Relaxed structures from a DFT study of these cases:
- methoxo(methyl)bis(methylcyclopentadienyl)hafnium adsorbed on a full inhibitor layer of butylphosphonic acid (bound by BuPO3H2 → PC4H10O3* + ½ H2; 5.4 per nm²) on bare W(110)
- the reaction [C4H10O3P]H* + Hf(MeCp)2Me(OMe) → [C4H10O3P]Hf(MeCp)2(OMe)* + CH4 (Hf(MeCp)2Me(OMe) = methoxo(methyl)bis(methylcyclopentadienyl)hafnium) at a full inhibitor layer of butylphosphonic acid (bound by BuPO3H2 → PC4H10O3* + ½ H2; 5.4 per nm²) on bare W(110)
- the reaction Hf(MeCp)2Me(OMe) → C14H19HfO* + H* (by C-H scission; Hf(MeCp)2Me(OMe) = methoxo(methyl)bis(methylcyclopentadienyl)hafnium) at a full inhibitor layer of butylphosphonic acid (bound by BuPO3H2 → PC4H10O3* + ½ H2; 5.4 per nm²) on bare W(110)
- the reaction Hf(MeCp)2Me(OMe) → Hf(MeCp)2(OMe)* + Me* (Hf(MeCp)2Me(OMe) = methoxo(methyl)bis(methylcyclopentadienyl)hafnium) at a full inhibitor layer of butylphosphonic acid (bound by BuPO3H2 → PC4H10O3* + ½ H2; 5.4 per nm²) on bare W(110)
- methoxo(methyl)bis(methylcyclopentadienyl)hafnium adsorbed on a full inhibitor layer of butylphosphonic acid (bound by BuPO3H2 → PC4H10O3* + ½ H2; 5.4 per nm²), less one molecule per cell, on bare W(110)
- the reaction [C4H10O3P]H* + Hf(MeCp)2Me(OMe) → [C4H10O3P]Hf(MeCp)2(OMe)* + CH4 (Hf(MeCp)2Me(OMe) = methoxo(methyl)bis(methylcyclopentadienyl)hafnium) at a full inhibitor layer of butylphosphonic acid (bound by BuPO3H2 → PC4H10O3* + ½ H2; 5.4 per nm²), less one molecule per cell, on bare W(110)
- the reaction Hf(MeCp)2Me(OMe) → C14H19HfO* + H* (by C-H scission; Hf(MeCp)2Me(OMe) = methoxo(methyl)bis(methylcyclopentadienyl)hafnium) at a full inhibitor layer of butylphosphonic acid (bound by BuPO3H2 → PC4H10O3* + ½ H2; 5.4 per nm²), less one molecule per cell, on bare W(110)
- the reaction Hf(MeCp)2Me(OMe) → Hf(MeCp)2(OMe)* + Me* (Hf(MeCp)2Me(OMe) = methoxo(methyl)bis(methylcyclopentadienyl)hafnium) at a full inhibitor layer of butylphosphonic acid (bound by BuPO3H2 → PC4H10O3* + ½ H2; 5.4 per nm²), less one molecule per cell, on bare W(110)

They can include metastable forms and reference structures, such as a clean host or a free molecule. Learned potentials proposed many of the starting structures, and made any amorphous part.

A slab (C41H86HfO22P7W84), relaxed in r2SCAN+rVV10 with the first 42 atoms held:
241
Lattice="12.9382 0 0 -5.9863 11.47 0 0 0 35" pbc="T T F"
W 3.862 0.273 6
W 11.586 0.819 6
W 6.373 1.365 6
W 1.159 1.912 6
W 8.883 2.458 6
W 3.669 3.004 6
W -1.545 3.55 6
W 6.179 4.096 6
W 0.965 4.643 6
W 8.69 5.189 6
W 3.476 5.735 6
W -1.738 6.281 6
W 5.986 6.827 6
W 0.772 7.374 6
W 8.497 7.92 6
W 3.283 8.466 6
W -1.931 9.012 6
W 5.793 9.558 6
W 0.579 10.104 6
W -4.635 10.651 6
W 3.09 11.197 6
W 0 0 8.235
W 7.724 0.546 8.235
W 2.51 1.092 8.235
W 10.235 1.639 8.235
W 5.021 2.185 8.235
W -0.193 2.731 8.235
W 7.531 3.277 8.235
W 2.317 3.823 8.235
W 10.042 4.37 8.235
W 4.828 4.916 8.235
W -0.386 5.462 8.235
W 7.338 6.008 8.235
W 2.124 6.554 8.235
W -3.09 7.101 8.235
W 4.635 7.647 8.235
W -0.579 8.193 8.235
W 7.145 8.739 8.235
W 1.931 9.285 8.235
W -3.283 9.832 8.235
W 4.441 10.378 8.235
W -0.772 10.924 8.235
W 8.487 7.914 10.444
W 3.862 0.286 10.478
W 11.59 0.831 10.473
W 6.372 1.364 10.482
W 1.147 1.9 10.465
W 8.895 2.456 10.456
W 3.66 3.006 10.478
W -1.536 3.553 10.454
W 6.179 4.096 10.472
W 0.968 4.636 10.482
W 8.691 5.189 10.467
W 3.483 5.746 10.468
W -1.721 6.284 10.451
W 5.98 6.818 10.485
W 0.783 7.385 10.479
W 3.283 8.455 10.474
W -1.931 9.023 10.453
W 5.783 9.557 10.483
W 0.577 10.103 10.468
W -4.644 10.662 10.479
W 3.086 11.181 10.467
W 7.732 0.549 12.641
W 10.235 1.632 12.573
W 7.567 3.272 12.637
W 2.31 3.82 12.584
W 10.04 4.377 12.618
W -0.4 5.438 12.62
W -3.06 7.126 12.601
W -3.298 9.826 12.586
W 4.45 10.371 12.636
W 0.003 0.023 12.713
W 2.537 1.101 12.719
W 5.047 2.186 12.7
W -0.223 2.726 12.717
W 4.823 4.891 12.715
W 7.37 5.996 12.673
W 2.082 6.561 12.675
W 4.622 7.618 12.7
W -0.578 8.196 12.67
W 7.128 8.721 12.662
W 1.951 9.322 12.683
W -0.783 10.923 12.658
O -3.033 7.169 14.718
O 7.129 8.764 14.735
O 2.762 0.828 14.796
O 5.263 2.183 14.846
O 7.641 3.183 14.834
O 4.985 4.935 14.788
O -0.468 8.203 14.802
O 1.865 9.316 14.798
O -0.643 2.753 14.873
O 7.606 6.026 14.854
O 4.661 7.444 14.917
O -0.961 10.943 14.925
O 6.976 11.328 14.864
O 9.747 4.643 14.977
O 1.606 6.787 14.956
O -3.227 9.82 14.977
O 7.383 0.724 15.129
H 9.036 3.937 15.057
O -0.323 5.239 15.131
H 0.536 5.83 15.135
H -2.807 8.932 15.095
H 6.71 0 15.176
P 9.043 6.075 15.308
P 0.972 8.197 15.303
H 4.632 9.02 15.326
P 6.671 2.154 15.386
O 4.948 9.968 15.384
P 6.547 9.989 15.423
P -2.402 11.155 15.356
P 4.719 6.121 15.691
P -0.265 3.829 15.846
H 2.125 3.922 15.774
H 2.606 6.277 15.861
H 1.494 2.424 16.372
C 1.391 3.511 16.477
O 3.362 5.947 16.46
H -1.565 6.386 16.469
H -0.554 1.25 16.66
H 6.553 5.242 16.842
H 9.773 1.012 16.989
H 6.487 6.967 17.047
H 2.358 0.361 17.148
O -1.211 3.906 17.088
C 5.876 6.064 17.075
C 9.32 6.241 17.09
C 0.962 8.333 17.098
H 7.876 9.03 17.073
C 7.098 9.797 17.139
C -2.596 11.466 17.124
C 6.609 2.405 17.171
H -2.171 7.839 17.166
H 4.004 0.886 17.293
H 5.684 2.968 17.34
C -2.173 6.753 17.287
H 0.133 9.004 17.346
H 2.497 9.829 17.252
H 7.428 3.092 17.408
H 3.09 8.192 17.422
H -5.34 10.718 17.435
H 9.175 5.254 17.543
H 8.573 6.904 17.533
H 0.707 7.351 17.503
C 11.893 1.138 17.617
H 6.026 0.385 17.728
C 2.267 8.857 17.699
C 10.503 1.014 17.79
C 1.657 3.955 17.912
H 1.935 5.01 17.949
H 5.544 8.502 17.908
H 7.68 0.777 18.103
C 6.667 1.191 18.1
H 3.69 3.288 18.135
H -3.012 9.565 18.068
C 6.072 9.412 18.198
H -1.373 10.137 18.332
H 5.306 10.183 18.277
C -2.415 10.462 18.256
H 2.491 2.063 18.419
H 4.549 4.999 18.394
C 5.23 5.849 18.441
H -0.468 6.101 18.444
H 0.75 3.865 18.513
C 2.716 3.113 18.602
C -1.512 6.375 18.609
H 4.603 6.707 18.699
C -0.444 1.093 18.899
Hf 11.251 3.15 18.931
H -2.001 5.478 18.999
H 0.61 1.202 19.111
C 10.253 0.859 19.178
H 8.53 3.31 19.154
H 6.946 4.818 19.158
C 2.196 8.983 19.218
H 2.099 0.006 19.416
C 6.236 1.596 19.508
H 5.2 1.944 19.453
C 6.275 5.604 19.511
H -0.992 8.282 19.467
H 7.52 8.435 19.453
C 6.748 9.211 19.549
H 1.357 9.636 19.479
H 9.281 0.715 19.622
H 6.901 6.493 19.618
H 3.101 9.492 19.568
C -2.865 11.118 19.567
H 3.724 0.544 19.73
H 9.056 5.879 19.713
H 2.874 6.98 19.72
H 1.123 7.145 19.695
C -1.61 7.414 19.704
H 6.815 2.464 19.834
H -2.637 7.762 19.816
H 7.287 10.128 19.81
C 11.484 0.891 19.88
C 9.205 3.639 19.947
C 2.051 7.657 19.958
C 2.751 3.358 20.101
H 2.893 4.416 20.332
H -0.171 11.072 20.256
O -0.669 3.871 20.356
C 9.183 5.036 20.37
H 5.216 7.951 20.418
H 1.805 3.046 20.546
C 6.361 0.5 20.552
H 3.548 2.8 20.595
H 7.403 0.209 20.705
H -1.287 7.019 20.67
C 5.779 8.851 20.663
H 5.248 4.218 20.817
H -3.554 9.439 20.762
H 5.057 9.653 20.817
C -2.848 10.268 20.829
C 5.724 5.198 20.869
H 2.044 7.808 21.041
H -1.863 9.85 21.038
C 9.228 2.896 21.21
H 4.975 5.907 21.234
H 9.166 1.826 21.318
C 11.718 0.748 21.353
H 0.499 5.199 21.386
H 12.621 0.161 21.537
H 5.968 0.828 21.517
C -0.203 4.379 21.569
H 6.527 5.138 21.607
H 6.295 8.674 21.61
C 9.289 5.121 21.732
H -3.138 10.876 21.69
H 10.885 0.239 21.836
H 11.834 1.715 21.847
H 9.094 7.245 21.938
H 0.314 3.608 22.149
C 9.323 3.781 22.249
H -1.051 4.749 22.154
C 9.307 6.369 22.552
H -2.663 6.536 23.037
H 9.398 3.518 23.297
H 8.56 6.326 23.349
